Relaxed surfaces of Hf4PbZr3O16 (P1)

Miller indices refer to the conventional cell with roughly a = 7.4 Å, b = 7.3 Å, c = 7.2 Å, alpha = 60.8°, beta = 60.5°, gamma = 58.7°. A slab's termination, or an adsorbate's site, needn't be the most stable one. Unless it was free, the lattice is the bulk crystal's, which may come from another functional.

A (111) slab (16 Hf, 64 O, 4 Pb and 12 Zr atoms), relaxed in r2SCAN with the first 40 atoms held:
96
Lattice="7.3299 0 0 0.2781 12.57 0 0 0 26.9124" pbc="T T F"
O 6.627 2.772 11.543
Pb 1.286 3.737 11.49
O 3.102 9.057 11.543
Pb 5.09 10.022 11.49
Hf 4.871 3.777 11.597
Hf 1.345 10.062 11.597
Hf 7 0.672 11.693
Hf 3.474 6.957 11.693
Zr 3.21 0.779 11.801
Zr 7.014 7.064 11.801
O 5.181 5.776 12.206
O 1.655 12.061 12.206
O 5.195 0.43 12.607
O 3.244 2.869 12.578
O 1.669 6.715 12.607
O 7.048 9.154 12.578
O 0.75 4.211 13.456
O 4.554 10.496 13.456
O 0.263 1.242 13.672
O 4.067 7.527 13.672
O 5.34 3.811 13.832
O 1.814 10.096 13.832
O 3.031 0.725 13.939
O 6.835 7.01 13.939
O 3.155 4.961 14.468
Zr 5.148 5.827 14.491
O 6.959 11.246 14.468
Zr 1.622 12.112 14.491
Hf 3.477 2.845 14.644
Hf 1.361 5.915 14.574
Hf 7.281 9.13 14.644
Hf 5.165 12.2 14.574
Zr 7.033 2.877 14.748
Zr 3.507 9.162 14.748
O 5.193 1.645 15.145
O 1.667 7.93 15.145
O 7.011 5.012 15.549
O 3.485 11.297 15.549
O 1.69 2.587 15.589
O 5.494 8.872 15.589
O 0.775 12.451 7.608
O 3.724 3.359 7.726
O 3.254 9.106 7.854
O 5.235 12.274 7.933
O 6.625 2.866 7.99
O 5.84 6.464 7.985
O 7.129 9.14 8.032
O 1.365 6.141 8.109
O 2.779 0.782 8.503
Zr 4.743 1.77 8.516
Zr 1.509 8.165 8.573
Hf 0.859 1.591 8.677
Hf 6.875 4.88 8.708
Hf 4.973 8.123 8.661
Zr 6.977 11.241 8.685
Hf 3.469 11.321 8.708
Zr 3.079 4.887 8.812
O 1.413 3.682 9.159
O 5.093 10.107 9.261
O 3.419 7.011 9.468
O 1.658 10.614 9.521
O 6.62 0.771 9.65
O 5.095 4.494 9.66
O 4.266 2.039 10.435
O 0.877 8.196 10.469
O 7.4 5.427 10.611
O 3.873 11.741 10.645
O 5.405 7.959 10.739
O 1.482 1.625 10.807
O 6.873 11.153 10.92
O 2.989 4.924 10.963
O 4.604 6.33 16.341
O 0.835 0.118 16.352
O 4.082 3.524 16.514
O 0.484 9.864 16.535
O 1.815 5.817 16.782
O 5.579 12.198 16.81
O 6.896 2.908 16.896
O 3.408 9.16 16.9
Hf 7.423 4.924 17.528
Hf 1.349 1.808 17.555
Pb 5.14 1.773 17.567
Hf 5.144 7.998 17.554
Hf 3.824 11.117 17.579
Zr 7.445 11.386 17.725
Zr 3.536 5.062 17.765
O 3.168 0.835 17.905
O 6.791 6.851 17.919
Pb 1.61 8.175 17.93
O 1.66 3.764 18.317
O 5.466 10.048 18.32
O 7.118 0.884 18.542
O 1.997 11.06 18.476
O 5.543 4.638 18.605
O 3.804 6.937 18.637
O 4.795 3.504 19.047

A (111) slab (8 Hf, 32 O, 2 Pb and 6 Zr atoms), relaxed in r2SCAN with the first 20 atoms held:
48
Lattice="7.2065 0 0 3.5863 6.3926 0 0 0 26.0634" pbc="T T F"
O 6.518 2.113 10.825
O 4.442 5.033 10.954
O 4.445 0.744 11.543
Pb 4.576 2.95 11.49
Hf 6.296 6.096 11.597
Hf 6.459 0.041 11.693
Zr 8.098 3.181 11.801
O 1.118 0.952 12.206
O 6.292 4.232 12.578
O 9.373 4.741 12.607
O 3.901 2.715 13.456
O 6.252 0.837 13.672
O 2.909 0.129 13.832
O 8.057 2.998 13.939
Zr 1.057 0.948 14.491
O 4.424 5.179 14.468
Hf 2.714 4.081 14.574
Hf 6.426 4.424 14.644
Zr 4.552 1.148 14.748
O 8.312 5.333 15.145
O 7.393 0.348 7.53
O 6.227 4.777 7.777
O 4.352 0.749 8.001
O 2.703 4.163 7.975
O 7.969 2.684 8.497
Zr 8.062 5.03 8.517
Hf 6.225 1.568 8.691
Hf 2.771 2.12 8.732
Zr 4.476 5.207 8.663
O 4.664 2.982 9.176
O 2.153 0.357 9.653
O 9.773 6.194 9.679
O 7.535 4.725 10.451
O 2.544 2.781 10.678
O 2.637 2.164 15.59
O 5.81 2.723 15.625
O 7.538 0.759 16.387
O 6.138 5.148 16.651
O 2.963 4.43 16.815
O 4.479 1.04 16.887
Pb 8.23 5.336 17.544
Hf 6.252 2.103 17.576
Hf 2.92 2.371 17.608
Zr 4.509 5.733 17.749
O 8.055 3.099 17.968
O 4.677 3.208 18.37
O 2.186 0.719 18.514
O 6.389 0.29 18.601

A (100) slab (8 Hf, 32 O, 2 Pb and 6 Zr atoms), relaxed in r2SCAN with the first 21 atoms held:
48
Lattice="7.1831 0 0 -3.5833 6.4041 0 0 0 26.1621" pbc="T T F"
O -0.971 5.818 10.818
O 6.49 0.086 10.946
O 0.794 3.635 11
O 4.461 1.377 11.565
Pb 2.704 2.512 11.628
Hf 1.032 5.66 11.568
Zr -0.77 2.212 11.768
Hf -2.67 5.463 11.885
O 1.095 1.261 12.327
O 2.636 4.484 12.638
O -1.476 3.88 12.697
O 0.343 5.918 13.465
O 6.23 1.419 13.788
O 2.903 2.09 13.984
O -2.74 5.648 14.014
Hf 1.048 1.275 14.559
O 0.843 3.42 14.553
Zr 2.859 4.185 14.747
Zr -0.843 4.551 14.667
Hf 4.51 1.071 14.823
O 4.735 3.291 15.287
O 0.192 1.865 7.601
O 2.626 3.813 7.905
O -0.851 4.431 8.035
O 4.329 1.481 8.114
Hf 4.489 3.59 8.59
O -2.82 5.843 8.578
Zr 2.796 0.061 8.82
Zr 6.247 0.624 8.768
Hf 0.864 3.399 8.76
O 1.089 5.621 9.32
O 2.009 1.791 9.665
O -1.023 2.428 9.736
O 4.014 3.932 10.514
O 2.081 5.854 15.642
O 2.609 0.081 15.659
O 0.388 1.537 16.467
O -0.614 4.177 16.765
O 2.716 3.547 16.871
O 4.414 1.288 16.974
Hf 4.81 3.299 17.402
Zr -0.745 6.31 17.716
Pb 6.261 0.071 17.757
Hf 0.948 3.001 17.817
O -2.582 5.265 18.078
O 0.901 5.237 18.505
O 2.057 1.515 18.624
O -0.948 2.399 18.618

A (001) slab (16 Hf, 64 O, 4 Pb and 12 Zr atoms), relaxed in r2SCAN with the first 40 atoms held:
96
Lattice="7.3384 0 0 -0.3331 12.5959 0 0 0 26.874" pbc="T T F"
O 5.516 0.139 11.523
O 1.68 6.437 11.523
O 0.39 2.704 11.631
O 3.893 9.002 11.631
O 6.271 5.827 11.702
O 2.435 12.125 11.702
O 2.579 3.934 12.259
Hf 0.606 4.743 12.29
O 6.082 10.232 12.259
Hf 4.109 11.041 12.29
Zr 4.421 4.789 12.39
Zr 0.585 11.087 12.39
Pb 2.303 1.751 12.489
Pb 5.806 8.049 12.489
Hf 6.077 1.783 12.582
Hf 2.242 8.081 12.582
O 0.548 0.505 13.021
O 4.051 6.803 13.021
O 4.151 1.496 13.437
O 6.117 3.893 13.353
O 0.315 7.794 13.437
O 2.282 10.191 13.353
O 1.142 5.187 14.204
O 4.645 11.485 14.204
O 1.695 2.24 14.558
O 3.918 4.81 14.61
O 5.197 8.538 14.558
O 0.082 11.108 14.61
O 6.268 1.716 14.715
O 2.432 8.014 14.715
Hf 0.611 0.538 15.266
O 6.078 5.981 15.261
Hf 4.113 6.836 15.266
O 2.242 12.278 15.261
Zr 4.376 0.626 15.371
Zr 0.54 6.924 15.371
Zr 5.801 3.832 15.462
Hf 2.245 3.919 15.544
Zr 1.965 10.13 15.462
Hf 5.748 10.217 15.544
O 5.191 8.561 7.696
O 5.304 9.952 7.69
O 1.42 0.875 8.419
O 6.49 10.396 8.549
O 5.506 4.308 8.575
O 4.287 0.702 8.769
O 2.634 3.832 8.806
O 0.388 6.891 8.772
O 2.071 10.296 8.837
O 2.625 7.813 9.205
Hf 4.479 2.741 9.333
Hf 0.678 8.874 9.332
O 6.432 1.816 9.356
Zr 1.037 2.556 9.441
Zr 4.136 9.108 9.439
Hf 2.263 12.261 9.521
Zr 2.222 5.799 9.606
Hf 6.162 5.84 9.632
Zr 5.796 12.388 9.579
O 0.504 4.65 10.038
O 4.235 11.051 10.038
O 5.907 8.075 10.198
O 2.657 1.763 10.42
O 4.101 5.674 10.394
O 0.262 11.862 10.421
O 4.958 3.049 11.243
O 1.065 9.197 11.228
O 4.114 2.655 15.993
O 0.315 8.998 16.017
O 2.238 6.013 16.285
O 5.769 12.281 16.282
O 0.213 3.612 16.391
O 3.766 9.889 16.384
O 4.562 7.337 17.13
O 1.349 10.953 17.213
O 0.945 0.995 17.271
O 3.912 0.648 17.491
O 4.994 4.519 17.477
O 2.374 3.717 17.602
O 0.114 7.101 17.593
O 5.931 9.954 17.707
Hf 4.02 2.581 18.102
Zr 0.557 2.846 18.334
Hf 5.884 6.178 18.335
Hf 0.499 9.485 18.256
Zr 4.124 9.069 18.386
Pb 2.042 6.042 18.589
O 2.205 8.487 18.64
Hf 1.983 12.311 18.619
Pb 5.612 12.267 18.635
O 5.944 2.248 18.709
O 0.034 4.757 19.016
O 3.547 11.03 19.061
O 2.38 1.771 19.302
O 5.23 7.679 19.502
O 0.655 11.035 19.537

A (010) slab (8 Hf, 32 O, 2 Pb and 6 Zr atoms), relaxed in r2SCAN with the first 20 atoms held:
48
Lattice="7.1831 0 0 3.5463 6.4149 0 0 0 26.1411" pbc="T T F"
O 4.587 2.745 10.883
O 9.704 5.661 10.97
Hf 0.82 0.354 11.625
O 2.539 1.445 11.567
Zr 2.723 3.614 11.562
Hf 4.54 0.675 11.717
Pb 6.197 3.855 11.789
O 6.396 1.509 12.264
O 4.287 4.852 12.602
O 7.473 5.422 12.686
O 2.017 3.365 13.455
O 4.335 1.47 13.71
O 1.044 0.74 13.859
O 6.129 3.642 13.995
Zr 6.352 1.571 14.492
Hf 8.006 4.702 14.628
O 9.704 5.825 14.565
Hf 4.525 5.07 14.694
Zr 2.649 1.78 14.804
O 6.4 5.953 15.237
O 5.528 0.998 7.6
O 4.312 5.424 7.824
O 2.476 1.412 8.014
O 8.022 4.813 8.034
Zr 6.153 5.699 8.52
O 6.079 3.364 8.592
Hf 4.35 2.225 8.726
Zr 9.759 5.87 8.736
Hf 8.102 2.774 8.789
O 2.786 3.609 9.299
O 4.273 0.454 9.716
O 7.469 1.028 9.709
O 5.587 5.444 10.452
O 7.963 3.423 10.762
O 7.921 2.775 15.61
O 3.838 3.399 15.679
O 5.613 1.478 16.413
O 4.415 5.772 16.739
O 8.171 5.035 16.818
O 2.554 1.586 16.89
Zr 6.405 5.959 17.393
Hf 4.342 2.714 17.563
Hf 8.148 2.947 17.642
Pb 9.807 6.286 17.889
O 6.097 3.878 17.955
O 2.718 3.711 18.407
O 4.233 0.762 18.531
O 7.573 1.392 18.694
